Relaxed structures: P6/mmm LaZn5(10-10) on Fd-3m Ge(100)

3 cells of LaZn5(10-10) on 4 of Ge(100), with [0001] along [011]; the film is strained by −1.4% and −4.3% in the plane and +3.1% along its normal. The learned potential PET-MAD placed the film on the substrate, for up to three pairs of terminations. DFT then relaxed up to 6 Å on each side of the interface, with the rest of the substrate held and the rest of the film rigid, and the same atoms of each slab alone.

The interface (64 Ge, 8 H, 9 La and 45 Zn atoms), relaxed in r2SCAN+rVV10:
126
Lattice="4.0008 0 0 0 16.0032 0 0 0 50.4" pbc="T T F"
H 1.194 2.016 7.065
H 2.812 2.007 7.07
H 1.194 6.016 7.065
H 2.812 6.008 7.07
H 1.194 10.017 7.065
H 2.812 10.009 7.07
H 1.194 14.018 7.065
H 2.812 14.01 7.07
Ge 0.005 2.009 8.009
Ge 0.005 6.01 8.009
Ge 0.005 10.011 8.009
Ge 0.005 14.011 8.009
Ge 0.003 0.008 9.386
Ge 0.003 4.009 9.386
Ge 0.003 8.01 9.386
Ge 0.003 12.011 9.386
Ge 2.004 0.005 10.795
Ge 2.004 4.005 10.795
Ge 2.004 8.006 10.795
Ge 2.004 12.007 10.795
Ge 2.001 2.005 12.216
Ge 2.001 6.005 12.216
Ge 2.001 10.006 12.216
Ge 2.001 14.007 12.216
Ge 0 2 13.633
Ge 0 6.001 13.633
Ge 0 10.002 13.633
Ge 0 14.003 13.633
Ge 0 0 15.048
Ge 0 4.001 15.048
Ge 0 8.002 15.048
Ge 0 12.002 15.048
Ge 2 0 16.462
Ge 2 4.001 16.462
Ge 2 8.002 16.462
Ge 2 12.002 16.462
Ge 2 2 17.877
Ge 2 6.001 17.877
Ge 2 10.002 17.877
Ge 2 14.003 17.877
Ge 0 2 19.291
Ge 0 6.001 19.291
Ge 0 10.002 19.291
Ge 0 14.003 19.291
Ge 0 0 20.706
Ge 0 4.001 20.706
Ge 0 8.002 20.706
Ge 0 12.002 20.706
Ge 2 0 22.12
Ge 2 4.001 22.12
Ge 2 8.002 22.12
Ge 2 12.002 22.12
Ge 2 2 23.535
Ge 2 6.001 23.535
Ge 2 10.002 23.535
Ge 2 14.003 23.535
Ge 0 5.993 24.939
Ge 0 10.029 24.941
Ge 0 2.029 24.968
Ge 0 13.982 24.956
Ge 0.001 8.009 26.299
Ge 0 16.001 26.337
Ge 0 4.035 26.408
Ge 0.001 11.997 26.407
Ge 2.002 8.036 27.719
Ge 2.001 15.987 27.76
Ge 2 4.112 27.864
Ge 2.001 11.923 27.878
Ge 2.002 1.98 29.206
Ge 2.004 14.054 29.3
Ge 2.001 6.176 29.373
Ge 1.999 9.875 29.392
Zn 0.001 7.944 29.88
Zn 0.004 12.903 30.109
Zn 0.001 2.588 30.377
La 0.004 15.71 31.464
La 0.003 5.356 31.68
Zn 2.003 2.608 31.787
Zn 2.004 7.873 31.77
La 0.003 10.387 31.793
Zn 2.004 13 31.753
Zn 0.003 2.452 33.307
Zn 0.003 13.182 33.365
Zn 0.003 7.831 33.452
Zn 2.003 1.135 34.017
Zn 2.004 14.539 33.956
Zn 2.004 6.46 34.083
Zn 2.004 9.186 34.13
Zn 2.003 3.8 34.151
Zn 2.004 11.849 34.156
Zn 0.003 15.825 34.782
Zn 0.003 5.15 34.859
Zn 0.003 10.505 34.923
La 0.004 2.495 36.505
Zn 2.003 5.162 36.505
La 0.004 7.83 36.505
Zn 2.003 10.496 36.505
La 0.004 13.164 36.505
Zn 2.003 15.831 36.505
Zn 0.003 5.162 38.136
Zn 0.003 10.496 38.136
Zn 0.003 15.831 38.136
Zn 2.002 1.152 38.884
Zn 2.003 3.837 38.889
Zn 2.002 6.487 38.884
Zn 2.003 9.172 38.889
Zn 2.002 11.821 38.884
Zn 2.003 14.506 38.889
Zn 0.001 2.491 39.645
Zn 0.001 7.826 39.645
Zn 0.001 13.16 39.645
Zn 2 2.492 41.202
Zn 2 7.826 41.202
Zn 2 13.161 41.202
La 0.004 5.159 41.323
La 0.004 10.494 41.323
La 0.004 15.828 41.323
Zn 3.997 2.489 43.038
Zn 3.997 7.823 43.038
Zn 3.997 13.158 43.038
Zn 1.998 1.074 43.46
Zn 1.996 3.905 43.455
Zn 1.998 6.409 43.46
Zn 1.996 9.24 43.455
Zn 1.998 11.743 43.46
Zn 1.996 14.574 43.455

The strained slab of P6/mmm LaZn5(10-10) alone (9 La and 45 Zn atoms), relaxed in r2SCAN+rVV10:
54
Lattice="4.0008 0 0 0 16.0032 0 0 0 26.88" pbc="T T F"
Zn 0.004 2.515 6.709
Zn 0.004 7.85 6.709
Zn 0.004 13.185 6.707
Zn 2.006 2.518 8.315
La 0.009 5.183 8.349
Zn 2.007 7.852 8.316
La 0.009 10.518 8.349
Zn 2.006 13.186 8.316
La 0.009 15.851 8.35
Zn 0.007 2.516 9.953
Zn 0.007 7.851 9.953
Zn 0.007 13.185 9.954
Zn 2.008 1.161 10.66
Zn 2.008 3.874 10.66
Zn 2.008 6.496 10.661
Zn 2.008 9.208 10.661
Zn 2.008 11.83 10.661
Zn 2.008 14.543 10.66
Zn 0.008 5.186 11.492
Zn 0.008 10.52 11.492
Zn 0.008 15.855 11.492
La 0.008 2.52 13.102
Zn 2.008 5.186 13.102
La 0.008 7.854 13.102
Zn 2.008 10.521 13.102
La 0.008 13.188 13.102
Zn 2.008 15.855 13.102
Zn 0.007 5.186 14.732
Zn 0.007 10.521 14.732
Zn 0.007 15.855 14.732
Zn 2.007 1.176 15.48
Zn 2.007 3.861 15.486
Zn 2.007 6.511 15.48
Zn 2.007 9.196 15.486
Zn 2.007 11.845 15.48
Zn 2.007 14.53 15.486
Zn 0.006 2.515 16.242
Zn 0.006 7.85 16.242
Zn 0.006 13.184 16.242
Zn 2.005 2.516 17.799
Zn 2.005 7.85 17.799
Zn 2.005 13.185 17.799
La 0.009 5.183 17.92
La 0.009 10.518 17.92
La 0.009 15.852 17.92
Zn 0.001 2.513 19.635
Zn 0.001 7.847 19.635
Zn 0.001 13.182 19.635
Zn 2.002 1.099 20.057
Zn 2.001 3.93 20.052
Zn 2.002 6.433 20.057
Zn 2.001 9.264 20.052
Zn 2.002 11.767 20.057
Zn 2.001 14.598 20.052

The interface (64 Ge, 8 H, 9 La and 45 Zn atoms), relaxed in r2SCAN+rVV10:
126
Lattice="4.0008 0 0 0 16.0032 0 0 0 50.4" pbc="T T F"
H 1.194 2.016 6.799
H 2.812 2.007 6.804
H 1.194 6.016 6.799
H 2.812 6.008 6.804
H 1.194 10.017 6.799
H 2.812 10.009 6.804
H 1.194 14.018 6.799
H 2.812 14.01 6.804
Ge 0.005 2.009 7.744
Ge 0.005 6.01 7.744
Ge 0.005 10.011 7.744
Ge 0.005 14.011 7.744
Ge 0.003 0.008 9.121
Ge 0.003 4.009 9.121
Ge 0.003 8.01 9.121
Ge 0.003 12.011 9.121
Ge 2.004 0.005 10.53
Ge 2.004 4.005 10.53
Ge 2.004 8.006 10.53
Ge 2.004 12.007 10.53
Ge 2.001 2.005 11.951
Ge 2.001 6.005 11.951
Ge 2.001 10.006 11.951
Ge 2.001 14.007 11.951
Ge 0 2 13.368
Ge 0 6.001 13.368
Ge 0 10.002 13.368
Ge 0 14.003 13.368
Ge 0 0 14.782
Ge 0 4.001 14.782
Ge 0 8.002 14.782
Ge 0 12.002 14.782
Ge 2 0 16.197
Ge 2 4.001 16.197
Ge 2 8.002 16.197
Ge 2 12.002 16.197
Ge 2 2 17.611
Ge 2 6.001 17.611
Ge 2 10.002 17.611
Ge 2 14.003 17.611
Ge 0 2 19.026
Ge 0 6.001 19.026
Ge 0 10.002 19.026
Ge 0 14.003 19.026
Ge 0 0 20.44
Ge 0 4.001 20.44
Ge 0 8.002 20.44
Ge 0 12.002 20.44
Ge 2 0 21.855
Ge 2 4.001 21.855
Ge 2 8.002 21.855
Ge 2 12.002 21.855
Ge 2 2 23.269
Ge 2 6.001 23.269
Ge 2 10.002 23.269
Ge 2 14.003 23.269
Ge 0 2.006 24.701
Ge 0.002 5.974 24.665
Ge 3.999 10.03 24.665
Ge 0 13.997 24.702
Ge 3.999 8.002 25.994
Ge 3.998 0 26.126
Ge 0.006 4.004 26.126
Ge 3.994 11.999 26.127
Ge 1.999 8.002 27.372
Ge 1.997 0.001 27.612
Ge 2.009 4.058 27.593
Ge 1.991 11.945 27.595
Ge 1.999 6.167 28.928
Ge 1.995 9.835 28.931
Ge 2.184 2.049 29.008
Ge 1.84 13.957 29.009
La 3.996 0.009 30.786
Zn 1.996 8.014 31.01
La 3.998 5.213 31.091
La 3.995 10.814 31.086
Zn 1.984 2.587 31.34
Zn 2.006 13.438 31.344
Zn 3.996 8.015 32.617
Zn 3.993 2.545 32.814
Zn 3.999 13.479 32.817
Zn 1.995 9.367 33.449
Zn 1.995 4.003 33.502
Zn 1.996 6.662 33.45
Zn 1.996 12.023 33.501
Zn 1.995 1.313 33.577
Zn 1.996 14.715 33.576
Zn 3.997 5.353 34.244
Zn 3.995 10.674 34.243
Zn 3.996 0.012 34.259
Zn 1.996 0.012 35.918
La 3.996 2.704 35.939
Zn 1.996 5.374 35.89
La 3.996 8.014 35.867
Zn 1.995 10.652 35.89
La 3.995 13.324 35.94
Zn 3.996 0.012 37.541
Zn 3.996 5.346 37.541
Zn 3.996 10.68 37.541
Zn 1.995 1.343 38.325
Zn 1.996 4.015 38.329
Zn 1.995 6.677 38.325
Zn 1.996 9.35 38.329
Zn 1.995 12.012 38.325
Zn 1.996 14.684 38.329
Zn 3.995 2.675 39.071
Zn 3.995 8.01 39.071
Zn 3.995 13.344 39.071
La 4 0.01 40.648
La 4 5.344 40.648
La 4 10.678 40.648
Zn 1.994 2.677 40.715
Zn 1.994 8.011 40.715
Zn 1.994 13.345 40.715
Zn 3.991 2.671 42.557
Zn 3.991 8.006 42.557
Zn 3.991 13.34 42.557
Zn 1.99 1.283 42.958
Zn 1.99 4.061 42.956
Zn 1.99 6.617 42.958
Zn 1.99 9.396 42.956
Zn 1.99 11.951 42.958
Zn 1.99 14.73 42.956
Zn 3.99 0.002 43.737
Zn 3.99 5.337 43.737
Zn 3.99 10.671 43.737

The strained slab of P6/mmm LaZn5(10-10) alone (9 La and 45 Zn atoms), relaxed in r2SCAN+rVV10:
54
Lattice="4.0008 0 0 0 16.0032 0 0 0 25.6" pbc="T T F"
La 3.998 0.017 6.48
Zn 1.998 2.682 6.516
La 3.998 5.348 6.485
Zn 1.998 8.021 6.518
La 3.998 10.693 6.484
Zn 1.998 13.359 6.515
Zn 3.998 2.683 8.096
Zn 3.998 8.02 8.093
Zn 3.998 13.357 8.096
Zn 1.998 1.343 8.873
Zn 1.998 4.029 8.873
Zn 1.998 6.676 8.872
Zn 1.998 9.366 8.872
Zn 1.998 12.014 8.873
Zn 1.998 14.7 8.874
Zn 3.998 0.021 9.633
Zn 3.998 5.354 9.633
Zn 3.998 10.691 9.633
Zn 1.998 0.02 11.263
La 3.998 2.688 11.268
Zn 1.998 5.355 11.263
La 3.998 8.023 11.266
Zn 1.998 10.688 11.263
La 3.998 13.357 11.268
Zn 3.999 0.021 12.897
Zn 3.999 5.355 12.897
Zn 3.999 10.69 12.897
Zn 1.998 1.352 13.682
Zn 1.999 4.024 13.685
Zn 1.998 6.687 13.682
Zn 1.999 9.359 13.685
Zn 1.998 12.021 13.682
Zn 1.999 14.693 13.685
Zn 3.998 2.685 14.427
Zn 3.998 8.019 14.427
Zn 3.998 13.354 14.427
La 0.001 0.019 16.005
La 0.001 5.353 16.005
La 0.001 10.688 16.005
Zn 1.997 2.686 16.071
Zn 1.997 8.02 16.071
Zn 1.997 13.355 16.071
Zn 3.994 2.68 17.913
Zn 3.994 8.015 17.913
Zn 3.994 13.349 17.913
Zn 1.993 1.292 18.314
Zn 1.993 4.071 18.312
Zn 1.993 6.626 18.314
Zn 1.993 9.405 18.312
Zn 1.993 11.961 18.314
Zn 1.993 14.739 18.312
Zn 3.993 0.011 19.094
Zn 3.993 5.346 19.094
Zn 3.993 10.68 19.094

The interface (64 Ge, 8 H, 9 La and 45 Zn atoms), relaxed in r2SCAN+rVV10:
126
Lattice="4.0008 0 0 0 16.0032 0 0 0 50.4" pbc="T T F"
H 1.194 2.016 7.01
H 2.812 2.007 7.015
H 1.194 6.016 7.01
H 2.812 6.008 7.015
H 1.194 10.017 7.01
H 2.812 10.009 7.015
H 1.194 14.018 7.01
H 2.812 14.01 7.015
Ge 0.005 2.009 7.955
Ge 0.005 6.01 7.955
Ge 0.005 10.011 7.955
Ge 0.005 14.011 7.955
Ge 0.003 0.008 9.332
Ge 0.003 4.009 9.332
Ge 0.003 8.01 9.332
Ge 0.003 12.011 9.332
Ge 2.004 0.005 10.741
Ge 2.004 4.005 10.741
Ge 2.004 8.006 10.741
Ge 2.004 12.007 10.741
Ge 2.001 2.005 12.162
Ge 2.001 6.005 12.162
Ge 2.001 10.006 12.162
Ge 2.001 14.007 12.162
Ge 0 2 13.579
Ge 0 6.001 13.579
Ge 0 10.002 13.579
Ge 0 14.003 13.579
Ge 0 0 14.993
Ge 0 4.001 14.993
Ge 0 8.002 14.993
Ge 0 12.002 14.993
Ge 2 0 16.408
Ge 2 4.001 16.408
Ge 2 8.002 16.408
Ge 2 12.002 16.408
Ge 2 2 17.822
Ge 2 6.001 17.822
Ge 2 10.002 17.822
Ge 2 14.003 17.822
Ge 0 2 19.237
Ge 0 6.001 19.237
Ge 0 10.002 19.237
Ge 0 14.003 19.237
Ge 0 0 20.651
Ge 0 4.001 20.651
Ge 0 8.002 20.651
Ge 0 12.002 20.651
Ge 2 0 22.066
Ge 2 4.001 22.066
Ge 2 8.002 22.066
Ge 2 12.002 22.066
Ge 2 2 23.48
Ge 2 6.001 23.48
Ge 2 10.002 23.48
Ge 2 14.003 23.48
Ge 0 1.998 24.906
Ge 4 6 24.914
Ge 0 10.002 24.906
Ge 0 14.001 24.88
Ge 3.999 3.992 26.338
Ge 3.999 8.007 26.338
Ge 3.999 12.019 26.304
Ge 3.999 15.984 26.303
Ge 1.998 12.016 27.732
Ge 1.998 15.985 27.732
Ge 1.998 3.981 27.78
Ge 1.998 8.017 27.779
Ge 1.996 1.953 29.169
Ge 1.996 5.999 29.196
Ge 1.996 10.043 29.168
Ge 1.996 14.001 29.189
Zn 3.996 1.016 30.5
Zn 3.997 10.974 30.5
Zn 3.996 5.997 30.682
Zn 3.996 13.998 30.65
Zn 1.996 1.894 31.678
Zn 1.996 4.751 31.742
Zn 1.996 7.24 31.741
Zn 1.996 10.098 31.678
Zn 1.995 12.676 31.655
Zn 1.995 15.32 31.655
Zn 3.996 3.318 32.16
Zn 3.996 8.672 32.158
La 3.996 0.526 33.785
La 3.996 11.464 33.785
Zn 1.996 3.259 33.915
Zn 1.996 8.731 33.914
Zn 1.995 13.997 33.904
La 3.996 5.996 33.977
Zn 3.996 3.239 35.453
Zn 3.996 8.751 35.453
Zn 3.996 13.996 35.537
Zn 1.996 1.998 36.289
Zn 1.995 4.66 36.285
Zn 1.996 7.332 36.289
Zn 1.995 9.995 36.285
Zn 1.996 12.667 36.289
Zn 1.995 15.329 36.285
Zn 3.996 0.661 37.069
Zn 3.996 5.995 37.069
Zn 3.996 11.33 37.069
Zn 1.992 0.656 38.665
La 3.998 3.329 38.657
Zn 1.992 5.991 38.665
La 3.998 8.663 38.657
Zn 1.992 11.325 38.665
La 3.998 13.998 38.657
Zn 3.992 0.658 40.273
Zn 3.992 5.992 40.273
Zn 3.992 11.327 40.273
Zn 1.992 1.97 41.039
Zn 1.992 4.684 41.044
Zn 1.992 7.305 41.039
Zn 1.992 10.018 41.044
Zn 1.992 12.639 41.039
Zn 1.992 15.353 41.044
Zn 3.99 3.325 41.809
Zn 3.99 8.659 41.809
Zn 3.99 13.994 41.809
Zn 1.992 3.321 43.349
Zn 1.992 8.655 43.349
Zn 1.992 13.99 43.349
La 3.997 0.656 43.442
La 3.997 5.991 43.442
La 3.997 11.325 43.442

The strained slab of P6/mmm LaZn5(10-10) alone (9 La and 45 Zn atoms), relaxed in r2SCAN+rVV10:
54
Lattice="4.0008 0 0 0 16.0032 0 0 0 25.6" pbc="T T F"
Zn 3.992 0.659 6.423
Zn 3.992 5.994 6.423
Zn 3.992 11.328 6.424
Zn 3.992 3.327 6.668
Zn 3.992 8.661 6.67
Zn 3.992 13.995 6.67
Zn 1.992 1.986 7.269
Zn 1.992 4.668 7.268
Zn 1.992 7.32 7.268
Zn 1.992 10.002 7.268
Zn 1.992 12.654 7.269
Zn 1.992 15.337 7.268
La 3.993 0.659 9.527
Zn 1.994 3.327 9.514
La 3.993 5.993 9.527
Zn 1.994 8.661 9.514
La 3.993 11.328 9.528
Zn 1.994 13.996 9.514
Zn 3.994 3.325 11.132
Zn 3.994 8.66 11.132
Zn 3.994 13.994 11.132
Zn 1.994 1.996 11.935
Zn 1.994 4.658 11.931
Zn 1.994 7.33 11.935
Zn 1.994 9.993 11.931
Zn 1.994 12.665 11.935
Zn 1.994 15.327 11.931
Zn 3.994 0.659 12.715
Zn 3.994 5.994 12.715
Zn 3.994 11.328 12.715
Zn 1.99 0.655 14.311
La 3.996 3.327 14.303
Zn 1.99 5.989 14.311
La 3.996 8.661 14.303
Zn 1.99 11.323 14.311
La 3.996 13.996 14.303
Zn 3.99 0.656 15.919
Zn 3.99 5.991 15.919
Zn 3.99 11.325 15.919
Zn 1.99 1.968 16.686
Zn 1.99 4.682 16.69
Zn 1.99 7.303 16.686
Zn 1.99 10.016 16.69
Zn 1.99 12.637 16.686
Zn 1.99 15.351 16.69
Zn 3.988 3.323 17.456
Zn 3.988 8.657 17.456
Zn 3.988 13.992 17.456
Zn 1.991 3.319 18.996
Zn 1.991 8.653 18.996
Zn 1.991 13.988 18.996
La 3.995 0.654 19.088
La 3.995 5.989 19.088
La 3.995 11.323 19.088
